Relaxed surfaces of W2Ti9O24 (C222)

Miller indices refer to the conventional cell with roughly a = 9.7 Å, b = 16.1 Å, c = 5.4 Å. A slab's termination, or an adsorbate's site, needn't be the most stable one. Unless it was free, the lattice is the bulk crystal's, which may come from another functional.

A (131) slab with H added as an adsorbate (HO72Ti27W6, net moment 1 μB), relaxed in r2SCAN+U with the first 35 atoms held:
106
Lattice="10.8388 0 0 -1.6024 10.9071 0 0 0 24.3634" pbc="T T F"
O 9.967 1.472 5.346
O 3.589 1.286 6.364
O 6.8 3.37 6.615
O -0.58 5.068 6.649
O 2.771 6.99 6.631
O 6.062 8.852 6.66
W 10.052 1.435 7.037
O 4.325 4.567 7.044
O 7.443 6.08 7.092
O 3.358 9.754 7.187
O 0.048 7.825 7.287
O 8.188 0.694 7.383
O 0.663 2.507 7.437
W 6.069 4.793 7.423
Ti 9.485 6.472 7.391
Ti 1.989 8.439 7.422
Ti 5.154 10.208 7.444
O 9.145 10.776 7.65
Ti 3.894 0.656 7.817
O 0.944 10.05 7.931
O 5.879 1.074 8.039
O 9.128 2.868 7.991
O 8.495 8.168 7.986
Ti 3.237 5.925 8.052
Ti 6.656 7.811 8.094
Ti 7.315 2.186 8.241
Ti 0.124 4.132 8.18
O 1.74 4.933 8.18
O 5.253 6.507 8.151
Ti -0.745 9.305 8.289
O 6.409 3.991 9.004
O 9.819 5.753 8.989
O 2.428 7.654 8.984
O 5.652 9.379 8.997
O 3.232 2.077 9.074
O 7.517 2.02 10.148
O 0.074 3.806 10.129
O 3.471 5.683 10.12
O 6.8 7.522 10.116
O -0.632 9.121 10.061
O 4.176 0.118 10.197
W 3.31 1.753 10.829
Ti 2.472 7.227 10.904
O 1.571 1.271 11.046
O 8.205 4.832 11.043
Ti -0.749 5.396 10.972
O 0.737 6.62 11.007
W 5.934 9.02 10.989
O 7.264 10.286 10.976
O 4.853 3.001 11.068
Ti 6.76 3.554 11.106
O 4.078 8.45 11.068
O 2.519 3.441 11.56
Ti 3.971 4.709 11.584
O 5.835 5.237 11.595
O 9.171 7.043 11.613
O 4.962 10.652 11.563
Ti 8.215 1.031 11.712
O 9.823 1.813 11.697
Ti 0.513 2.785 11.655
Ti -0.291 8.447 11.708
O 1.675 8.832 11.653
Ti 3.106 10.144 11.722
Ti 7.362 6.454 11.819
O 3.912 0.819 12.517
O -0.217 4.455 12.523
O 6.432 8.118 12.455
O 7.229 2.621 12.572
O 3.096 6.2 12.569
O -1.042 9.723 12.763
O 8.208 0.542 13.615
O 0.874 2.48 13.589
O 4.207 4.281 13.601
O 7.592 5.958 13.586
O 0.106 7.758 13.655
O 3.429 9.767 13.676
Ti -0.089 4.044 14.531
W 3.354 5.916 14.53
Ti 4.089 0.403 14.606
O 5.593 1.682 14.62
Ti 7.513 2.191 14.642
O 8.954 3.482 14.604
O 1.497 5.323 14.607
O 4.657 7.133 14.585
O 0.669 10.825 14.559
W -0.89 9.538 14.679
O 8.118 9.013 14.862
Ti 1.331 1.658 15.106
Ti 4.726 3.339 15.064
Ti 7.971 5.231 15.125
Ti 0.484 6.98 15.148
Ti 7.026 10.505 15.142
Ti 3.899 8.936 15.207
O 10.77 0.287 15.34
O 3.247 2.097 15.337
O 6.564 3.84 15.345
O 9.945 5.654 15.305
O 2.42 7.434 15.392
O 5.566 9.513 15.62
O 3.897 4.865 15.932
O 8.11 1.217 15.998
O 0.54 3.046 15.961
O 2.924 10.262 16.028
H 7.359 7.337 16.075
O -0.223 8.489 16.054
O 7.44 6.415 16.375

A (131) slab with H added as an adsorbate (HO72Ti27W6, net moment 1 μB), relaxed in r2SCAN+U with the first 35 atoms held:
106
Lattice="10.8388 0 0 -1.6024 10.9071 0 0 0 24.3634" pbc="T T F"
O 7.353 6.397 5.346
O 2.863 10.436 5.826
O 8.018 1.414 5.873
O 0.456 3.239 5.873
O 3.766 5.029 5.923
O -0.341 8.711 5.911
O 5.551 9.693 6.223
O 2.316 7.582 6.42
O 3.172 2.202 6.451
O 6.458 3.935 6.499
O 9.911 5.827 6.524
O 10.697 0.435 6.565
Ti 1.239 1.844 6.649
Ti 7.873 5.454 6.562
Ti 3.884 9.088 6.585
Ti 6.987 10.757 6.644
Ti 4.65 3.473 6.718
Ti 0.384 7.18 6.653
O 8.149 9.237 7.211
O 2.146 0.04 7.284
Ti 4.015 0.551 7.263
O 5.483 1.822 7.274
Ti 7.425 2.405 7.299
O 8.9 3.592 7.266
O 1.407 5.522 7.324
W 3.239 6.076 7.333
O 4.534 7.315 7.276
Ti -0.201 4.224 7.379
W -0.967 9.71 7.42
O 3.371 9.872 8.132
O 8.163 0.662 8.199
O 0.854 2.616 8.21
O 4.144 4.414 8.203
O -0.018 7.987 8.193
O 7.496 6.098 8.266
O -1.025 9.901 9.249
O 3.852 0.877 9.315
O 7.163 2.704 9.281
O -0.268 4.577 9.331
O 3.047 6.317 9.3
O 6.411 8.258 9.376
Ti 7.299 6.53 9.925
Ti 8.193 1.149 10.134
O 9.776 1.945 10.117
Ti 3.084 10.259 10.097
Ti 0.499 2.932 10.192
O 5.768 5.334 10.24
O 1.646 8.932 10.197
O 2.415 3.581 10.298
Ti 3.88 4.745 10.253
O 9.129 7.168 10.258
Ti -0.277 8.469 10.254
O 4.917 10.768 10.273
Ti 6.66 3.679 10.722
O 4.792 3.098 10.804
O 8.16 4.921 10.768
O 0.684 6.748 10.838
O 4.054 8.545 10.755
W 5.907 9.12 10.841
O 1.469 1.397 10.905
Ti 9.998 5.494 10.868
Ti 2.481 7.312 10.887
O 7.221 10.419 10.896
W 3.229 1.768 11.042
O 4.162 0.195 11.71
O 7.471 2.163 11.737
O -0.008 3.93 11.744
O 3.423 5.792 11.736
O 6.718 7.694 11.791
O -0.656 9.245 11.85
O 6.364 4.203 12.76
O 9.738 5.897 12.822
O 2.399 7.802 12.806
O 3.254 2.18 12.933
O 5.548 9.551 12.853
Ti 7.26 2.404 13.61
Ti -0.818 9.53 13.601
Ti 0.01 4.338 13.731
O 1.638 5.11 13.686
Ti 3.139 6.101 13.792
O 5.148 6.74 13.773
Ti 6.567 8.04 13.81
O 5.787 1.272 13.856
O 9.05 3.08 13.91
O 8.42 8.414 13.895
O 0.9 10.295 13.926
Ti 3.855 0.833 13.981
O 10.703 0.089 14.315
W 5.987 4.993 14.311
Ti 1.932 8.611 14.335
Ti 9.385 6.684 14.366
Ti 5.08 10.405 14.36
O 8.117 0.901 14.456
O -0.008 8.036 14.493
O 0.564 2.734 14.55
O 3.279 9.95 14.623
O 4.229 4.689 14.674
O 7.384 6.278 14.653
W 9.952 1.637 14.892
O 6.703 3.612 15.205
O -0.676 5.324 15.208
O 2.663 7.19 15.2
O 5.995 9.084 15.219
O 3.476 1.532 15.589
H 3.142 2.438 15.633
O 9.813 1.663 16.581

A (131) slab with H added as an adsorbate (HO72Ti27W6, net moment 1 μB), relaxed in r2SCAN+U with the first 35 atoms held:
106
Lattice="10.8388 0 0 -1.6024 10.9071 0 0 0 24.3634" pbc="T T F"
O 7.353 6.397 5.346
O 2.863 10.436 5.826
O 8.018 1.414 5.873
O 0.456 3.239 5.873
O 3.766 5.029 5.923
O -0.341 8.711 5.911
O 5.551 9.693 6.223
O 2.316 7.582 6.42
O 3.172 2.202 6.451
O 6.458 3.935 6.499
O 9.911 5.827 6.524
O 10.697 0.435 6.565
Ti 1.239 1.844 6.649
Ti 7.873 5.454 6.562
Ti 3.884 9.088 6.585
Ti 6.987 10.757 6.644
Ti 4.65 3.473 6.718
Ti 0.384 7.18 6.653
O 8.149 9.237 7.211
O 2.146 0.04 7.284
Ti 4.015 0.551 7.263
O 5.483 1.822 7.274
Ti 7.425 2.405 7.299
O 8.9 3.592 7.266
O 1.407 5.522 7.324
W 3.239 6.076 7.333
O 4.534 7.315 7.276
Ti -0.201 4.224 7.379
W -0.967 9.71 7.42
O 3.371 9.872 8.132
O 8.163 0.662 8.199
O 0.854 2.616 8.21
O 4.144 4.414 8.203
O -0.018 7.987 8.193
O 7.496 6.098 8.266
O -1.024 9.899 9.247
O 7.172 2.706 9.265
O -0.252 4.556 9.337
O 3.059 6.312 9.304
O 3.834 0.897 9.361
O 6.412 8.248 9.399
Ti 7.322 6.542 9.927
Ti 8.175 1.126 10.137
O 9.791 1.905 10.11
Ti 3.101 10.228 10.118
Ti 0.472 2.89 10.19
Ti 3.946 4.796 10.245
O 5.785 5.331 10.242
O 1.651 8.921 10.213
O 2.484 3.52 10.297
O 9.14 7.146 10.258
Ti -0.285 8.464 10.261
O 4.922 10.756 10.275
Ti 6.729 3.668 10.737
O 1.529 1.372 10.838
O 4.809 3.086 10.783
O 8.182 4.901 10.751
O 0.69 6.731 10.845
O 4.051 8.547 10.772
Ti 10.032 5.467 10.898
Ti 2.473 7.306 10.925
W 5.921 9.101 10.883
O 7.224 10.403 10.908
W 3.27 1.841 11.02
O 4.162 0.209 11.684
O 7.49 2.137 11.677
O 0.018 3.891 11.739
O 3.441 5.763 11.728
O 6.715 7.668 11.804
O -0.692 9.219 11.837
O 6.396 4.202 12.745
O 3.213 2.135 12.809
O 9.738 5.849 12.827
O 2.405 7.759 12.817
O 5.555 9.544 12.878
Ti 7.295 2.37 13.602
Ti -0.835 9.497 13.607
O 1.638 5.063 13.666
Ti -0.001 4.271 13.789
Ti 3.134 6.038 13.816
O 5.135 6.735 13.83
O 0.917 10.22 13.838
O 5.719 1.173 13.903
Ti 6.548 8.019 13.868
O 8.42 8.401 13.903
Ti 3.891 0.704 13.958
O 9.159 3.068 13.964
W 5.998 4.96 14.306
O 10.755 0.072 14.353
Ti 9.375 6.653 14.369
Ti 1.922 8.551 14.361
Ti 5.096 10.42 14.39
O 8.142 0.857 14.545
O -0.021 8.011 14.511
O 0.632 2.7 14.639
O 4.226 4.625 14.598
O 7.395 6.267 14.639
O 3.249 9.9 14.669
W 9.977 1.611 14.948
O -0.653 5.32 15.225
O 2.633 7.122 15.218
O 6.701 3.663 15.274
O 5.981 9.053 15.256
O 3.31 1.501 15.435
H 2.606 2.165 15.427
O 9.844 1.646 16.638

A (131) slab with H added as an adsorbate (HO72Ti27W6, net moment 1 μB), relaxed in r2SCAN+U with the first 35 atoms held:
106
Lattice="10.8388 0 0 -1.6024 10.9071 0 0 0 24.3634" pbc="T T F"
O 9.967 1.472 5.346
O 3.589 1.286 6.364
O 6.8 3.37 6.615
O -0.58 5.068 6.649
O 2.771 6.99 6.631
O 6.062 8.852 6.66
W 10.052 1.435 7.037
O 4.325 4.567 7.044
O 7.443 6.08 7.092
O 3.358 9.754 7.187
O 0.048 7.825 7.287
O 8.188 0.694 7.383
O 0.663 2.507 7.437
W 6.069 4.793 7.423
Ti 9.485 6.472 7.391
Ti 1.989 8.439 7.422
Ti 5.154 10.208 7.444
O 9.145 10.776 7.65
Ti 3.894 0.656 7.817
O 0.944 10.05 7.931
O 5.879 1.074 8.039
O 9.128 2.868 7.991
O 8.495 8.168 7.986
Ti 3.237 5.925 8.052
Ti 6.656 7.811 8.094
Ti 7.315 2.186 8.241
Ti 0.124 4.132 8.18
O 1.74 4.933 8.18
O 5.253 6.507 8.151
Ti -0.745 9.305 8.289
O 6.409 3.991 9.004
O 9.819 5.753 8.989
O 2.428 7.654 8.984
O 5.652 9.379 8.997
O 3.232 2.077 9.074
O 7.513 2.027 10.148
O 0.074 3.808 10.126
O 3.471 5.677 10.128
O 6.797 7.522 10.12
O -0.628 9.119 10.066
O 4.186 0.126 10.201
W 3.312 1.753 10.831
Ti 2.528 7.203 10.939
O 1.565 1.276 11.036
O 8.193 4.833 11.05
Ti -0.759 5.385 10.969
O 0.725 6.639 11.025
W 5.937 9.029 10.988
O 7.266 10.301 10.954
O 4.849 2.997 11.08
Ti 6.735 3.561 11.106
O 4.085 8.452 11.067
O 2.51 3.447 11.557
Ti 3.948 4.721 11.634
O 5.831 5.239 11.607
O 9.171 7.041 11.612
Ti -0.234 8.372 11.644
O 4.966 10.656 11.571
Ti 8.217 1.041 11.69
O 9.822 1.815 11.686
Ti 0.52 2.786 11.652
O 1.685 8.826 11.664
Ti 3.101 10.155 11.74
Ti 7.351 6.455 11.824
O 3.871 0.802 12.523
O -0.244 4.445 12.512
O 6.455 8.143 12.454
O 7.215 2.615 12.574
O 3.105 6.222 12.559
O -1.001 9.732 12.731
O 8.241 0.558 13.612
O 0.879 2.481 13.587
O 4.204 4.224 13.605
O 7.582 6.001 13.605
O 0.05 7.827 13.678
O 3.456 9.789 13.676
Ti -0.074 4.067 14.521
O 1.414 5.317 14.544
Ti 7.493 2.243 14.605
O 8.934 3.511 14.585
W 3.327 5.907 14.623
O 4.68 7.223 14.602
W -0.874 9.512 14.57
Ti 4.129 0.354 14.674
O 5.597 1.646 14.652
O 0.622 10.754 14.661
O 8.24 9.028 14.822
Ti 1.331 1.671 15.111
Ti 4.697 3.323 15.056
Ti 7.968 5.24 15.128
Ti 0.484 6.975 15.168
Ti 4.049 8.897 15.158
Ti 7.096 10.63 15.152
O 10.768 0.277 15.287
O 3.229 2.056 15.34
O 6.557 3.834 15.297
O 9.925 5.669 15.33
O 2.389 7.427 15.419
O 5.687 9.558 15.605
O 8.145 1.266 15.987
O 0.527 3.037 15.961
O 3.904 4.827 15.974
O -0.23 8.491 16.014
O 2.979 10.235 16.038
H 7.044 7.193 16.234
O 7.386 6.317 16.454

A (131) slab with H added as an adsorbate (HO72Ti27W6, net moment 1 μB), relaxed in r2SCAN+U with the first 35 atoms held:
106
Lattice="10.8388 0 0 -1.6024 10.9071 0 0 0 24.3634" pbc="T T F"
O 7.353 6.397 5.346
O 2.863 10.436 5.826
O 8.018 1.414 5.873
O 0.456 3.239 5.873
O 3.766 5.029 5.923
O -0.341 8.711 5.911
O 5.551 9.693 6.223
O 2.316 7.582 6.42
O 3.172 2.202 6.451
O 6.458 3.935 6.499
O 9.911 5.827 6.524
O 10.697 0.435 6.565
Ti 1.239 1.844 6.649
Ti 7.873 5.454 6.562
Ti 3.884 9.088 6.585
Ti 6.987 10.757 6.644
Ti 4.65 3.473 6.718
Ti 0.384 7.18 6.653
O 8.149 9.237 7.211
O 2.146 0.04 7.284
Ti 4.015 0.551 7.263
O 5.483 1.822 7.274
Ti 7.425 2.405 7.299
O 8.9 3.592 7.266
O 1.407 5.522 7.324
W 3.239 6.076 7.333
O 4.534 7.315 7.276
Ti -0.201 4.224 7.379
W -0.967 9.71 7.42
O 3.371 9.872 8.132
O 8.163 0.662 8.199
O 0.854 2.616 8.21
O 4.144 4.414 8.203
O -0.018 7.987 8.193
O 7.496 6.098 8.266
O -1.021 9.9 9.248
O 7.177 2.706 9.284
O -0.253 4.559 9.328
O 3.064 6.311 9.303
O 3.838 0.898 9.362
O 6.396 8.235 9.365
Ti 7.317 6.53 9.931
Ti 8.158 1.147 10.147
O 9.799 1.903 10.104
Ti 3.097 10.215 10.114
Ti 0.466 2.878 10.179
Ti 3.959 4.791 10.245
O 1.652 8.914 10.195
O 2.491 3.515 10.285
O 5.787 5.33 10.275
O 9.142 7.154 10.255
Ti -0.283 8.463 10.257
O 4.918 10.75 10.271
O 1.528 1.377 10.849
O 4.814 3.084 10.781
Ti 6.743 3.658 10.801
O 8.187 4.905 10.75
O 0.691 6.733 10.835
O 4.046 8.542 10.765
W 5.931 9.102 10.843
Ti 10.033 5.472 10.877
Ti 2.48 7.298 10.912
O 7.233 10.388 10.872
W 3.272 1.845 11.007
O 4.129 0.186 11.682
O 7.513 2.104 11.679
O 0.023 3.9 11.726
O 3.417 5.756 11.727
O 6.736 7.659 11.759
O -0.652 9.23 11.847
O 3.244 2.146 12.801
O 6.485 4.063 12.792
O 9.742 5.854 12.812
O 2.385 7.768 12.814
O 5.579 9.513 12.845
Ti -0.843 9.475 13.611
O 5.805 1.125 13.689
Ti 7.237 2.392 13.681
Ti 0.014 4.277 13.738
O 1.632 5.075 13.671
O 5.097 6.754 13.736
Ti 3.142 6.059 13.819
Ti 6.542 7.979 13.805
Ti 3.923 0.678 13.888
O 9.088 2.996 13.875
O 8.426 8.372 13.864
O 0.916 10.25 13.904
W 5.947 4.985 14.334
O 10.727 0.032 14.369
Ti 9.367 6.632 14.358
Ti 1.917 8.559 14.354
Ti 5.123 10.371 14.359
O 8.118 0.835 14.541
O 0.579 2.682 14.547
O -0.018 7.998 14.508
O 7.376 6.245 14.627
O 3.277 9.91 14.627
O 4.192 4.673 14.724
W 9.957 1.591 14.911
O 6.642 3.375 15.112
O -0.689 5.271 15.197
O 2.644 7.147 15.219
O 5.996 9.012 15.217
O 3.582 1.559 15.395
H 3.484 2.52 15.441
O 9.831 1.68 16.598
